Relaxed structures from a DFT study of a Si dangling bond (backed by three Si) near the interface of Si2N2O on Si(001)

They can include metastable forms and reference structures, such as a clean host or a free molecule. Learned potentials proposed many of the starting structures, and made any amorphous part.

A reaction's end (H10N50O26Si161), relaxed in HSE06:
247
Lattice="11.5491 0 0 0 11.5491 0 -0.0578 0.2343 28.0609" pbc="T T T"
O 7.321 7.513 0.088
N 11.327 0.175 0.161
N 3.514 3.293 0.383
Si 9.514 3.914 0.719
Si 6.547 11.488 0.678
Si 5.868 7.639 0.85
Si 1.383 0.298 0.902
Si 1.358 7.748 0.931
Si 9.703 0.108 0.995
Si 5.103 3.682 0.953
Si 2.091 4.003 1.141
Si 10.445 7.886 1.154
Si 5.824 1.8 2.131
Si 9.611 5.875 2.109
Si 5.962 9.648 2.103
Si 1.902 9.791 2.06
Si 5.579 5.716 2.188
Si 9.536 2.075 2.255
Si 1.668 2.069 2.41
Si 1.924 5.962 2.374
Si 9.75 9.753 2.384
Si 3.904 9.766 3.392
Si 3.806 1.912 3.49
Si 7.631 5.814 3.462
Si 7.634 1.994 3.605
Si 11.475 5.781 3.61
Si 7.754 9.642 3.62
Si 3.828 5.931 3.699
Si 0.124 9.771 3.673
Si 11.366 2.047 3.753
Si 3.828 0.052 4.902
Si 7.687 0.052 4.945
Si 3.833 3.88 4.872
Si 7.667 3.941 4.911
Si 7.678 7.705 4.929
Si 11.537 7.769 4.935
Si 3.865 7.901 4.923
Si 11.53 0.099 5.05
Si 11.476 3.953 5.06
Si 1.938 0.089 6.326
Si 5.749 0.078 6.281
Si 1.931 3.9 6.278
Si 5.738 3.938 6.259
Si 9.54 3.94 6.346
Si 1.928 7.79 6.285
Si 5.764 7.804 6.313
Si 9.603 7.752 6.308
Si 9.58 0.052 6.35
Si 5.755 2.021 7.63
Si 1.942 5.831 7.62
Si 5.732 5.843 7.646
Si 1.929 2.013 7.672
Si 9.581 2.002 7.677
Si 9.587 5.843 7.699
Si 1.901 9.705 7.667
Si 5.761 9.729 7.672
Si 9.578 9.679 7.694
Si -0.019 2.008 9.005
Si 3.848 2.036 9.015
Si 7.657 2.013 9.024
Si 0.012 5.803 8.987
Si 3.823 5.82 9.024
Si 7.649 5.836 9.034
Si -0.019 9.695 9.028
Si 3.83 9.72 9.029
Si 7.658 9.725 9.061
Si 0.006 7.725 10.325
Si 3.826 7.759 10.336
Si -0.017 0.098 10.368
Si 3.837 0.132 10.374
Si 7.66 0.122 10.414
Si -0.004 3.905 10.406
Si 3.817 3.914 10.433
Si 7.662 3.907 10.422
Si 7.644 7.768 10.362
Si 9.615 7.73 11.636
Si 9.615 0.109 11.731
Si 1.912 0.167 11.726
Si 5.721 7.73 11.71
Si 1.918 7.761 11.696
Si 5.728 0.133 11.777
Si 1.893 3.902 11.824
Si 5.736 3.887 11.8
Si 9.614 3.897 11.77
Si 9.628 9.656 12.947
Si 1.907 9.744 12.953
Si 5.696 9.68 12.987
Si 5.748 5.823 13.116
Si 1.921 5.877 13.118
Si 9.576 5.865 13.06
Si 9.658 1.983 13.181
Si 1.888 1.997 13.264
Si 5.72 2.013 13.258
Si 7.669 9.545 14.2
Si 3.773 9.698 14.337
Si 0.003 9.827 14.278
Si 11.493 5.997 14.39
Si 7.734 1.943 14.526
Si 3.852 5.806 14.507
Si 7.677 5.783 14.466
Si 3.788 1.985 14.707
Si 11.517 2.039 14.694
Si 7.658 11.369 15.587
Si 3.775 7.806 15.719
Si 7.598 7.755 15.727
Si -0.019 8.002 15.668
Si 0 4.192 15.845
Si 7.817 3.895 15.897
Si 3.796 11.438 15.907
Si 11.442 11.489 15.942
Si 3.806 4.005 16.075
Si 9.553 8.227 16.902
Si 5.846 10.686 16.888
Si 1.855 7.865 17.085
Si 5.652 8.174 17.056
Si 5.893 3.669 17.22
Si 9.365 11.118 17.156
Si 9.731 4.428 17.307
Si 1.802 4.642 17.318
Si 1.832 11.095 17.262
O 9.289 1.001 17.995
N 1.694 6.3 18.022
N 1.911 9.441 17.986
N 9.1 9.593 18.038
N 6.08 2.191 18.247
H 10.058 3.356 18.268
O 5.327 7.256 18.419
O 1.505 3.488 18.465
Si 9.77 6.587 18.453
N 1.942 0.646 18.607
N 6.304 4.686 18.617
Si 6.152 0.495 18.716
N 8.263 7.16 19.082
Si 1.737 2.199 19.407
Si 5.503 5.972 19.418
Si 8.848 1.455 19.474
Si 6.64 3.255 19.491
Si 8.301 8.856 19.462
N 11.028 7.037 19.628
N 4.86 11.208 19.594
Si 3.32 0.336 19.713
Si 1.125 6.547 19.676
Si 1.67 9.448 19.692
N 7.492 0.482 19.863
N 8.245 3.015 19.94
H 7.906 6.684 19.904
O 6.822 9.393 19.935
N 3.377 2.046 19.959
N 4.114 5.126 19.993
O 0.095 9.645 20.041
N 2.115 7.9 20.337
O 10.12 1.171 20.434
N 2.537 10.62 20.619
Si 4.125 3.408 20.654
Si 10.852 8.387 20.706
O 5.716 3.109 20.832
N 1.357 5.298 20.767
O 6.259 6.478 20.825
Si 5.514 10.018 20.75
N 0.812 2.48 20.911
N 9.239 8.803 20.916
Si 3.007 5.466 21.24
N 4.729 8.6 21.442
Si 7.484 0.347 21.578
Si 10.848 2.074 21.571
Si 8.433 3.268 21.652
O 10.043 3.499 21.757
Si 1.358 3.879 21.77
Si 3.078 8.129 21.807
N 3.073 3.871 21.875
N 6.016 11.154 21.983
H 7.696 4.444 22.091
Si 5.907 7.453 22.108
O -0.042 8.137 22.173
Si 2.416 10.772 22.296
N 8.702 10.986 22.325
Si 8.685 9.299 22.448
N 8.036 1.78 22.462
N 3.073 6.578 22.509
N 7.184 8.464 22.733
O 1.082 11.455 22.837
O 3.606 11.702 22.775
N 2.554 9.241 22.99
Si 5.132 0.333 23.231
N 10.748 1.436 23.195
Si 9.137 0.736 23.377
N 5.136 2.043 23.397
H 6.003 2.558 23.418
N 0.791 4.229 23.383
N 5.386 6.407 23.482
Si 11.077 8.038 23.73
H 6.857 8.73 23.661
O 7.927 6.024 23.85
Si 0.809 1.115 23.883
N 10.505 6.469 23.949
N 9.742 9.131 23.873
N 2.166 2.171 23.979
Si 3.783 5.98 23.991
Si 3.826 2.616 24.308
Si 11.289 5.049 24.351
N 3.48 4.334 24.46
Si 6.525 5.994 24.642
Si 2.135 9.32 24.644
Si 1.855 3.76 24.73
Si 9.181 5.898 24.813
N 0.85 8.139 24.838
N 5.442 11.364 24.82
H 1.623 10.624 24.929
N 8.525 11.605 24.878
N 9.868 4.322 25.012
H 5.319 10.409 25.12
Si 9.167 10.056 25.202
O 6.539 4.497 25.271
O 0.543 0.698 25.434
N 3.217 6.808 25.402
N 0.825 5.354 25.728
Si 1.523 6.912 25.846
O 6.464 7.146 25.785
O 3.367 9.32 25.768
N 4.124 2.063 25.971
O 8.016 9.207 25.977
Si 5.427 0.984 26.067
N 6.871 1.967 26.155
O 8.879 6.625 26.224
O 10.372 10.491 26.247
N 9.791 1.728 26.34
Si 8.255 0.981 26.371
N 1.645 3.149 26.372
Si 9.761 3.418 26.45
Si 10.971 0.479 26.538
Si 6.881 3.632 26.619
Si 7.754 7.741 26.613
Si 3.503 7.96 26.661
Si 2.957 2.38 27.169
Si 0.819 4.343 27.251
H 10.806 6.606 27.282
H 10.174 9.274 27.321
N 8.385 3.882 27.375
N 1.941 7.614 27.389
O 5.463 11.673 27.462
O 5.803 4.218 27.627
N 10.802 3.947 27.691
O 4.661 8.04 27.749
O 9.826 8.442 27.696
O 2.434 0.958 27.822
H 11.267 6.377 27.824
N 8.149 0.276 28.007
